Relaxed structures: Im-3m Na(110) on Pmmn TaNi3(100)

11 cells of Na(110) on 6 of TaNi3(100), with [1-1-2] along [01-2]; the film is strained by +2.1% and −2.1% in the plane and +0.6% along its normal. The learned potential PET-MAD placed the film on the substrate, for up to three pairs of terminations. DFT then relaxed up to 6 Å on each side of the interface, with the rest of the substrate held and the rest of the film rigid, and the same atoms of each slab alone.

The interface (Na44Ni108Ta36), relaxed in r2SCAN+rVV10:
188
Lattice="8.9857 5.0429 0 -8.9857 10.0858 0 0 0 35.84" pbc="T T F"
Ni 1.52 1.3 6.945
Ni -0.765 2.522 6.936
Ni 3.728 2.522 6.936
Ni -2.973 3.746 6.943
Ni 1.52 3.746 6.943
Ni 6.013 3.746 6.943
Ni -2.973 6.343 6.945
Ni 1.52 6.343 6.945
Ni 6.013 6.343 6.945
Ni -5.258 7.565 6.936
Ni -0.765 7.565 6.936
Ni 3.728 7.565 6.936
Ni -7.465 8.789 6.943
Ni -2.973 8.789 6.943
Ni 1.52 8.789 6.943
Ni -2.973 11.386 6.945
Ni 1.52 11.386 6.945
Ni -0.765 12.608 6.936
Ta -0.685 5.044 7.004
Ta 3.807 5.044 7.004
Ta 8.3 5.044 7.004
Ta -5.178 10.087 7.004
Ta -0.685 10.087 7.004
Ta 3.807 10.087 7.004
Ta 0.674 2.523 8.994
Ni -1.53 3.787 9.011
Ni 2.963 3.786 9.011
Ni -3.704 5.044 9.004
Ni 0.789 5.044 9.004
Ni 5.282 5.044 9.004
Ni -1.529 6.299 9.012
Ni 2.963 6.299 9.012
Ni 7.456 6.299 9.012
Ta -3.818 7.566 8.994
Ta 0.674 7.566 8.994
Ta 5.167 7.566 8.994
Ni -6.023 8.829 9.011
Ni -1.53 8.829 9.011
Ni 2.963 8.829 9.011
Ni -8.197 10.086 9.004
Ni -3.704 10.086 9.004
Ni 0.789 10.086 9.004
Ni -6.022 11.342 9.012
Ni -1.529 11.342 9.012
Ni 2.963 11.342 9.012
Ta -3.818 12.608 8.994
Ta 0.675 12.608 8.994
Ni -1.53 13.872 9.011
Ni 1.535 1.257 11.099
Ni -0.812 2.522 11.103
Ni 3.681 2.522 11.103
Ni -2.958 3.786 11.098
Ni 1.534 3.786 11.098
Ni 6.027 3.786 11.098
Ta -0.679 5.044 11.107
Ta 3.814 5.044 11.107
Ta 8.307 5.044 11.107
Ni -2.958 6.3 11.099
Ni 1.535 6.3 11.099
Ni 6.028 6.3 11.099
Ni -5.305 7.565 11.103
Ni -0.812 7.565 11.103
Ni 3.681 7.565 11.103
Ni -7.451 8.829 11.098
Ni -2.958 8.829 11.098
Ni 1.534 8.829 11.098
Ta -5.172 10.087 11.107
Ta -0.679 10.087 11.107
Ta 3.814 10.087 11.107
Ni -2.958 11.342 11.099
Ni 1.535 11.342 11.099
Ni -0.812 12.608 11.103
Ta 0.681 2.521 13.196
Ni -1.534 3.779 13.204
Ni 2.96 3.781 13.207
Ni -3.667 5.044 13.193
Ni 0.823 5.043 13.196
Ni 5.309 5.043 13.202
Ni -1.535 6.311 13.203
Ni 2.959 6.31 13.207
Ni 7.451 6.309 13.207
Ta -3.812 7.565 13.193
Ta 0.682 7.564 13.192
Ta 5.175 7.564 13.194
Ni -6.029 8.826 13.206
Ni -1.535 8.826 13.205
Ni 2.958 8.824 13.202
Ni -8.17 10.087 13.202
Ni -3.677 10.088 13.2
Ni 0.819 10.088 13.197
Ni -6.028 11.352 13.208
Ni -1.536 11.351 13.207
Ni 2.955 11.353 13.203
Ta -3.813 12.608 13.195
Ta 0.678 12.608 13.194
Ni -1.535 13.868 13.206
Ni 1.54 1.262 15.285
Ni -0.799 2.521 15.307
Ni 3.693 2.524 15.307
Ni -2.955 3.789 15.289
Ni 1.542 3.783 15.289
Ni 6.033 3.78 15.287
Ta -0.667 5.046 15.301
Ta 3.82 5.046 15.324
Ta 8.313 5.044 15.324
Ni -2.953 6.301 15.293
Ni 1.547 6.304 15.289
Ni 6.038 6.305 15.285
Ni -5.294 7.569 15.291
Ni -0.796 7.564 15.29
Ni 3.697 7.56 15.297
Ni -7.447 8.824 15.284
Ni -2.958 8.829 15.277
Ni 1.534 8.834 15.28
Ta -5.164 10.086 15.327
Ta -0.663 10.088 15.321
Ta 3.834 10.09 15.297
Ni -2.956 11.345 15.287
Ni 1.533 11.343 15.289
Ni -0.802 12.61 15.3
Ta 0.69 2.523 17.299
Ni 0.801 5.039 17.334
Ni 5.323 5.041 17.319
Ta -3.812 7.567 17.282
Ta 0.703 7.567 17.284
Ta 5.198 7.564 17.29
Ni -1.519 8.834 17.348
Ni 2.987 8.863 17.326
Ni -8.151 10.088 17.326
Ta -3.819 12.607 17.3
Ta 0.667 12.606 17.292
Ni -1.501 3.835 17.377
Ni 2.99 3.826 17.418
Ni -3.703 5.04 17.4
Ni -1.487 6.28 17.387
Ni 2.998 6.289 17.444
Ni 7.488 6.277 17.428
Ni -6.012 8.832 17.406
Ni -3.659 10.089 17.356
Ni 0.82 10.087 17.411
Ni -5.994 11.309 17.406
Ni -1.503 11.303 17.388
Ni 2.998 11.306 17.357
Ni -1.508 13.893 17.421
Na 4.881 5.242 19.931
Na -0.619 9.298 19.896
Na -4.672 9.699 19.879
Na -8.872 9.981 19.894
Na 2.738 2.519 19.991
Na -1.517 2.86 19.974
Na 1.053 5.559 19.975
Na -2.726 6.03 19.978
Na 3.32 8.526 19.957
Na 2.337 11.816 19.99
Na -1.934 12.364 19.997
Na 0.647 2.825 23.006
Na 7.171 5.128 23.031
Na 5.54 8.331 23.013
Na 1.469 8.81 23.035
Na -2.594 9.274 23.012
Na -6.679 9.723 23.009
Na -0.059 12.035 23.024
Na -4.201 12.477 23.007
Na 3.097 5.595 23.085
Na -0.927 6.064 23.096
Na -4.963 6.524 23.08
Na 2.723 2.635 25.961
Na -1.361 3.094 25.961
Na 5.174 5.386 25.961
Na 1.09 5.845 25.961
Na -2.995 6.303 25.961
Na 3.54 8.595 25.961
Na -0.544 9.054 25.961
Na -4.629 9.512 25.961
Na -8.713 9.971 25.961
Na 1.906 11.804 25.961
Na -2.178 12.263 25.961
Na 0.681 2.869 28.933
Na 7.216 5.161 28.933
Na 3.132 5.619 28.933
Na -0.952 6.078 28.933
Na -5.037 6.536 28.933
Na 5.582 8.37 28.933
Na 1.498 8.829 28.933
Na -2.586 9.287 28.933
Na -6.671 9.745 28.933
Na -0.136 12.038 28.933
Na -4.22 12.496 28.933

The strained slab of Im-3m Na(110) alone (Na44), relaxed in r2SCAN+rVV10:
44
Lattice="8.9857 5.0429 0 -8.9857 10.0858 0 0 0 22.4" pbc="T T F"
Na 2.721 2.596 6.771
Na -1.371 3.053 6.766
Na 5.16 5.351 6.77
Na 1.08 5.804 6.771
Na -2.995 6.271 6.769
Na 3.541 8.562 6.762
Na -0.534 9.035 6.762
Na -4.618 9.49 6.766
Na -8.714 9.94 6.767
Na 1.913 11.781 6.774
Na -2.172 12.244 6.775
Na 0.668 2.839 9.696
Na 7.21 5.129 9.697
Na 3.119 5.585 9.702
Na -0.962 6.047 9.705
Na -5.034 6.508 9.705
Na 5.572 8.337 9.698
Na 1.499 8.8 9.7
Na -2.58 9.264 9.702
Na -6.669 9.719 9.694
Na -0.13 12.01 9.705
Na -4.224 12.467 9.7
Na 2.72 2.638 12.665
Na -1.364 3.096 12.665
Na 5.171 5.389 12.665
Na 1.086 5.847 12.665
Na -2.998 6.306 12.665
Na 3.537 8.598 12.665
Na -0.548 9.056 12.665
Na -4.632 9.515 12.665
Na -8.716 9.973 12.665
Na 1.903 11.807 12.665
Na -2.181 12.265 12.665
Na 0.678 2.871 15.638
Na 7.213 5.163 15.638
Na 3.129 5.622 15.638
Na -0.956 6.08 15.638
Na -5.04 6.539 15.638
Na 5.579 8.373 15.638
Na 1.495 8.831 15.638
Na -2.589 9.29 15.638
Na -6.674 9.748 15.638
Na -0.139 12.04 15.638
Na -4.223 12.499 15.638
